Relaxed structures: KGeH3

In KGeH3, a fraction x of the K atoms was replaced by Na. Every composition used one cell of 10 atoms with 2 of these sites, and the atoms and the lattice relaxed.

KGeH3 (P21/m), relaxed in r2SCAN (our DFT code):
{"group": "P2_1/m", "cell": {"a": 4.787, "b": 5.371, "c": 6.955, "beta": 110.11}, "sites": [["Ge", "2e", 0.3818, 0.25, 0.8195], ["H", "2e", 0.2777, 0.75, 0.1637], ["H", "4f", 0.3018, 0.0346, 0.649], ["K", "2e", 0.1411, 0.25, 0.2529]]}

KGeH3 (P21/m), relaxed in SG4 (VASP):
{"group": "P2_1/m", "cell": {"a": 4.698, "b": 5.315, "c": 6.845, "beta": 109.59}, "sites": [["Ge", "2e", 0.4372, 0.75, 0.8308], ["H", "2e", 0.0988, 0.75, 0.8388], ["H", "4f", 0.3512, 0.5324, 0.6551], ["K", "2e", 0.1144, 0.75, 0.2563]]}

KGeH3 (P21/m), relaxed in r2SCAN+D3(BJ)-ATM (our DFT code):
{"group": "P2_1/m", "cell": {"a": 4.734, "b": 5.31, "c": 6.871, "beta": 109.99}, "sites": [["Ge", "2e", 0.4357, 0.75, 0.8198], ["H", "2e", 0.1076, 0.75, 0.8354], ["H", "4f", 0.3457, 0.5323, 0.6475], ["K", "2e", 0.1132, 0.75, 0.253]]}

KGeH3 (P21/m), relaxed in LDA (CP2K):
{"group": "P2_1/m", "cell": {"a": 4.576, "b": 5.099, "c": 6.612, "beta": 109.68}, "sites": [["Ge", "2e", 0.4351, 0.75, 0.8239], ["H", "2e", 0.0978, 0.75, 0.8393], ["H", "4f", 0.3448, 0.5251, 0.646], ["K", "2e", 0.1154, 0.75, 0.2527]]}

KNaGe2H6 (Pm), relaxed in PBEsol (our DFT code):
{"group": "Pm", "cell": {"a": 4.552, "b": 5.158, "c": 6.512, "beta": 108.35}, "sites": [["Ge", "1a", 0.3763, 0, 0.8255], ["Ge", "1b", 0.5915, 0.5, 0.1631], ["H", "1a", 0.7356, 0, 0.8413], ["H", "1b", 0.2477, 0.5, 0.1891], ["H", "2c", 0.2943, 0.2228, 0.6394], ["H", "2c", 0.7061, 0.2717, 0.3435], ["K", "1b", 0.8554, 0.5, 0.7392], ["Na", "1a", 0.1927, 0, 0.276]]}

KNaGe2H6 (Pm), relaxed in SG4 (VASP):
{"group": "Pm", "cell": {"a": 4.571, "b": 5.159, "c": 6.508, "beta": 108.85}, "sites": [["Ge", "1a", 0.3782, 0, 0.826], ["Ge", "1b", 0.5883, 0.5, 0.1622], ["H", "1a", 0.7373, 0, 0.8478], ["H", "1b", 0.2471, 0.5, 0.188], ["H", "2c", 0.2984, 0.2223, 0.64], ["H", "2c", 0.704, 0.2721, 0.3424], ["K", "1b", 0.8576, 0.5, 0.7407], ["Na", "1a", 0.1868, 0, 0.2702]]}

KNaGe2H6 (Pm), relaxed in r2SCAN+D3(BJ)-ATM (our DFT code):
{"group": "Pm", "cell": {"a": 4.622, "b": 5.174, "c": 6.506, "beta": 107.82}, "sites": [["Ge", "1a", 0.3676, 0, 0.8158], ["Ge", "1b", 0.5975, 0.5, 0.1714], ["H", "1a", 0.7173, 0, 0.8344], ["H", "1b", 0.2611, 0.5, 0.1935], ["H", "2c", 0.291, 0.2213, 0.6341], ["H", "2c", 0.7043, 0.2739, 0.3481], ["K", "1b", 0.8587, 0.5, 0.7446], ["Na", "1a", 0.2073, 0, 0.276]]}

KNaGe2H6 (Pm), relaxed in LDA (CP2K):
{"group": "Pm", "cell": {"a": 4.469, "b": 4.999, "c": 6.353, "beta": 109.16}, "sites": [["Ge", "1a", 0.3775, 0, 0.822], ["Ge", "1b", 0.6024, 0.5, 0.1719], ["H", "1a", 0.7373, 0, 0.8395], ["H", "1b", 0.2498, 0.5, 0.1763], ["H", "2c", 0.291, 0.2285, 0.6368], ["H", "2c", 0.7074, 0.2689, 0.3547], ["K", "1b", 0.8601, 0.5, 0.7468], ["Na", "1a", 0.176, 0, 0.2605]]}

NaGeH3 (P21/m), relaxed in r2SCAN (our DFT code):
{"group": "P2_1/m", "cell": {"a": 4.486, "b": 4.975, "c": 6.223, "beta": 94.69}, "sites": [["Ge", "2e", 0.3273, 0.25, 0.8308], ["H", "2e", 0.3464, 0.75, 0.2539], ["H", "4f", 0.2218, 0.0185, 0.6611], ["Na", "2e", 0.2265, 0.25, 0.307]]}

NaGeH3 (P21/m), relaxed in PBEsol (our DFT code) (doubtful: it relaxed to a cell whose proportions differ from the given one's by over 8%):
{"group": "P2_1/m", "cell": {"a": 4.353, "b": 4.93, "c": 6.207, "beta": 97.59}, "sites": [["Ge", "2e", 0.3482, 0.25, 0.8361], ["H", "2e", 0.3093, 0.75, 0.2368], ["H", "4f", 0.2385, 0.0147, 0.6584], ["Na", "2e", 0.2183, 0.25, 0.3048]]}

NaGeH3 (P21/m), relaxed in SG4 (VASP):
{"group": "P2_1/m", "cell": {"a": 4.344, "b": 4.934, "c": 6.192, "beta": 98.54}, "sites": [["Ge", "2e", 0.3544, 0.25, 0.8362], ["H", "2e", 0.3022, 0.75, 0.232], ["H", "4f", 0.2435, 0.0154, 0.6573], ["Na", "2e", 0.2133, 0.25, 0.3012]]}

NaGeH3 (P21/m), relaxed in r2SCAN+D3(BJ)-ATM (our DFT code):
{"group": "P2_1/m", "cell": {"a": 4.414, "b": 4.919, "c": 6.182, "beta": 94.98}, "sites": [["Ge", "2e", 0.3295, 0.25, 0.832], ["H", "2e", 0.3392, 0.75, 0.2524], ["H", "4f", 0.2229, 0.0161, 0.6606], ["Na", "2e", 0.2284, 0.25, 0.3085]]}

NaGeH3 (P21/m), relaxed in LDA (CP2K):
{"group": "P2_1/m", "cell": {"a": 4.334, "b": 4.815, "c": 6.026, "beta": 100.29}, "sites": [["Ge", "2e", 0.353, 0.25, 0.8254], ["H", "2e", 0.3023, 0.75, 0.2222], ["H", "4f", 0.2461, 0.0127, 0.6441], ["Na", "2e", 0.1803, 0.25, 0.2774]]}
